Relaxed surfaces of Hf6O (R-3)

Miller indices refer to the conventional cell with roughly a = 5.6 Å, c = 15.3 Å. A slab's termination, or an adsorbate's site, needn't be the most stable one. Unless it was free, the lattice is the bulk crystal's, which may come from another functional.

A (0001) slab (36 Hf and 6 O atoms), relaxed in r2SCAN:
42
Lattice="5.5513 0 0 0 9.6151 0 0 0 30.2814" pbc="T T F"
O 5.548 0.002 7.832
Hf 1.787 0.005 8.823
Hf 4.627 1.587 8.777
Hf 4.62 8.036 8.784
Hf 1.87 3.24 8.901
Hf 4.662 4.811 8.878
Hf 1.862 6.376 8.904
Hf 0.907 1.621 11.246
Hf 0.94 8.014 11.243
Hf 3.709 9.602 11.235
Hf 3.724 3.218 11.257
Hf 0.922 4.796 11.286
Hf 3.701 6.419 11.256
O 0.001 3.205 12.603
O 2.777 8.012 12.586
Hf 4.633 1.602 13.913
Hf 1.838 3.199 13.928
Hf 4.618 4.791 13.926
Hf 1.858 6.428 13.918
Hf 4.619 8.019 13.905
Hf 1.861 9.607 13.908
Hf 3.69 0.008 16.373
Hf 0.932 1.596 16.376
Hf 3.693 3.187 16.363
Hf 0.933 4.824 16.356
Hf 3.714 6.416 16.353
Hf 0.918 8.013 16.369
O 2.774 1.603 17.695
O 5.55 6.41 17.678
Hf 1.842 0.013 19.046
Hf 4.611 1.601 19.039
Hf 1.85 3.197 19.025
Hf 4.629 4.819 18.995
Hf 1.827 6.397 19.024
Hf 4.644 7.994 19.035
Hf 3.689 3.239 21.377
Hf 0.89 4.804 21.404
Hf 3.682 6.375 21.38
Hf 0.931 1.579 21.498
Hf 0.925 8.028 21.504
Hf 3.764 9.61 21.458
O 0.004 9.613 22.45

A (0001) slab (18 Hf and 3 O atoms), relaxed in r2SCAN with the first 7 atoms held:
21
Lattice="5.5513 0 0 -2.7756 4.8075 0 0 0 28.962" pbc="T T F"
O 0 3.205 12.594
Hf -0.918 1.612 13.913
Hf 1.839 3.206 13.913
Hf -0.921 4.797 13.913
Hf 3.696 0.011 16.368
Hf 0.937 1.601 16.368
Hf 3.694 3.196 16.368
O 0 0 7.843
Hf 1.807 0.002 8.829
Hf 4.646 1.564 8.829
Hf 1.874 3.242 8.829
Hf 0.907 1.606 11.257
Hf -1.838 3.219 11.257
Hf 0.931 4.79 11.257
O 2.776 1.603 17.689
Hf 1.858 0.017 19.034
Hf 4.608 1.601 19.034
Hf 1.861 3.19 19.034
Hf 0.914 1.602 21.414
Hf -1.845 3.215 21.414
Hf 0.931 4.798 21.414

A (11-23) slab (30 Hf and 5 O atoms), relaxed in r2SCAN:
35
Lattice="6.0182 0 0 2.5603 9.2679 0 0 0 25.1317" pbc="T T F"
O 2.554 4.282 7.544
Hf 3.639 2.315 7.617
Hf 4.491 5.418 7.6
Hf 5.392 8.498 7.577
Hf 5.723 0.085 7.907
Hf 7.464 6.223 7.942
Hf 6.608 3.208 7.967
Hf 1.969 1.115 9.925
Hf 2.818 4.212 9.941
Hf 3.682 7.303 9.916
O 6.015 0.001 10.135
Hf 4.91 1.963 10.325
Hf 5.771 5.062 10.317
Hf 6.619 8.149 10.301
Hf 1.116 3.031 12.408
Hf 1.952 6.095 12.403
Hf 2.832 9.198 12.367
O 6.018 4.988 12.566
Hf 4.066 3.88 12.729
Hf 4.903 6.944 12.724
Hf 3.186 0.777 12.764
Hf 5.418 1.827 14.83
Hf 6.265 4.913 14.814
Hf 7.126 8.012 14.807
O 3.461 0.706 14.997
Hf 2.337 2.672 15.215
Hf 3.2 5.763 15.191
Hf 4.049 8.86 15.207
Hf 3.753 0.623 17.225
Hf 4.573 3.752 17.189
Hf 5.428 6.767 17.165
Hf 1.528 4.557 17.531
Hf 2.379 7.66 17.515
Hf 0.626 1.477 17.555
O 3.464 5.693 17.587

A (2-1-13) slab (60 Hf and 10 O atoms), relaxed in r2SCAN:
70
Lattice="9.6151 0 0 -3.205 11.6019 0 0 0 27.1864" pbc="T T F"
O 6.415 11.481 7.804
Hf 6.397 9.569 8.449
Hf 1.622 3.795 8.618
Hf 4.787 3.805 8.598
Hf 7.98 3.811 8.596
Hf 0.032 9.533 8.636
Hf 3.172 9.573 8.624
Hf 1.592 0.642 8.916
Hf 8.016 0.643 8.889
Hf 4.789 0.644 8.978
Hf 3.188 6.437 9.003
Hf -0.016 6.408 9.056
Hf 6.421 6.406 9.057
O 3.207 4.433 9.989
O 1.603 10.254 9.985
Hf -0.048 2.446 10.828
Hf 3.194 2.411 10.942
Hf 6.423 2.458 10.886
Hf 1.599 8.21 10.948
Hf -1.619 8.276 10.888
Hf 4.811 8.254 10.881
Hf 1.614 5.149 11.4
Hf 8.029 5.15 11.374
Hf 4.776 5.164 11.387
Hf 0.017 10.98 11.391
Hf 3.183 10.999 11.377
Hf 6.419 10.989 11.392
O 8.018 3.122 12.403
O 6.402 8.95 12.369
Hf 8.009 1.103 13.336
Hf 6.407 6.91 13.317
Hf 1.618 1.1 13.379
Hf 4.799 1.094 13.389
Hf 0.011 6.9 13.37
Hf 3.194 6.896 13.376
Hf -0.011 3.862 13.817
Hf 6.421 3.866 13.81
Hf -1.618 9.662 13.808
Hf 1.606 9.659 13.85
Hf 4.816 9.669 13.798
Hf 3.208 3.852 13.87
O 3.213 1.812 14.817
O 1.597 7.641 14.783
Hf 1.586 5.612 15.812
Hf 4.839 5.598 15.799
Hf 8.001 5.614 15.786
Hf -0.009 11.375 15.795
Hf 3.227 11.365 15.809
Hf 6.393 11.384 15.796
Hf 8.016 2.553 16.238
Hf 6.421 8.351 16.244
Hf 1.619 2.487 16.299
Hf 4.804 2.509 16.306
Hf 3.192 8.304 16.301
Hf 0.048 8.317 16.358
O 8.012 0.509 17.201
O 6.408 6.329 17.197
Hf 0.016 4.355 18.13
Hf 3.194 4.357 18.13
Hf 6.427 4.325 18.184
Hf 4.826 10.119 18.208
Hf -1.592 10.12 18.27
Hf 1.599 10.119 18.297
Hf -0.032 1.229 18.551
Hf 6.443 1.189 18.563
Hf -1.622 6.967 18.568
Hf 1.635 6.952 18.59
Hf 4.828 6.958 18.588
Hf 3.218 1.193 18.738
O -0.005 10.883 19.383

A (11-26) slab (72 Hf and 12 O atoms), relaxed in r2SCAN:
84
Lattice="9.6151 0 0 -3.205 15.0683 0 0 0 26.2595" pbc="T T F"
O 6.412 14.639 7.636
Hf -1.568 13.489 7.933
Hf 4.78 13.482 7.943
Hf 8.005 5.918 8.001
Hf 1.582 5.981 7.99
Hf 4.815 5.988 8.006
Hf 1.626 13.384 7.975
Hf 6.376 3.622 9.116
Hf -0.007 3.668 9.075
Hf 3.24 3.658 9.126
Hf 0.011 11.107 9.102
Hf 3.157 11.098 9.057
Hf 6.455 11.153 9.159
O 4.801 2.048 9.325
O -1.602 9.557 9.336
Hf -0.008 0.446 9.622
Hf 3.249 0.456 9.714
Hf 6.378 0.471 9.74
Hf -0.015 7.99 9.732
Hf 6.44 7.992 9.731
Hf 3.2 7.939 9.759
Hf 1.586 5.682 10.944
Hf -1.603 13.228 10.903
Hf 1.617 13.199 10.911
Hf 4.79 13.211 10.891
Hf 4.833 5.685 10.965
Hf 8.022 5.693 10.953
O 3.201 11.624 11.248
O -0.007 4.098 11.255
Hf 1.595 2.512 11.561
Hf 4.803 2.526 11.615
Hf 8.006 2.522 11.581
Hf -1.597 10.039 11.607
Hf 1.618 10.038 11.589
Hf 4.793 10.047 11.574
Hf 0.004 0.166 12.726
Hf 3.195 0.182 12.757
Hf 6.398 0.191 12.789
Hf 0.004 7.722 12.799
Hf 3.221 7.697 12.788
Hf 6.392 7.704 12.804
O -1.598 13.675 13.1
O 4.804 6.13 13.16
Hf 0.012 4.546 13.47
Hf 3.215 4.555 13.503
Hf 6.406 4.571 13.533
Hf -0.016 12.108 13.471
Hf 3.201 12.083 13.46
Hf 6.428 12.101 13.456
Hf 1.607 2.211 14.644
Hf 4.815 2.225 14.698
Hf 8.019 2.214 14.679
Hf -1.588 9.757 14.686
Hf 1.587 9.767 14.67
Hf 4.802 9.766 14.652
O 6.417 0.638 15.004
O 0.004 8.181 15.012
Hf 1.588 6.606 15.348
Hf -1.628 14.12 15.295
Hf 1.619 14.123 15.316
Hf 4.798 14.112 15.306
Hf 4.808 6.577 15.356
Hf 8.03 6.594 15.369
Hf 0.032 4.266 16.519
Hf 3.161 4.281 16.546
Hf 3.22 11.815 16.527
Hf 6.38 11.813 16.529
Hf 0.005 11.866 16.5
Hf 6.418 4.291 16.637
O 1.609 2.688 16.934
O 4.807 10.248 16.924
Hf 0.034 1.115 17.144
Hf 3.17 1.079 17.133
Hf 6.365 8.652 17.101
Hf 6.417 1.069 17.184
Hf 0.048 8.707 17.202
Hf 3.194 8.698 17.158
Hf 4.773 6.316 18.326
Hf 8.04 6.323 18.316
Hf 1.579 6.421 18.285
Hf -1.61 13.817 18.254
Hf 1.623 13.824 18.269
Hf 4.815 13.887 18.259
O 6.409 5.166 18.623
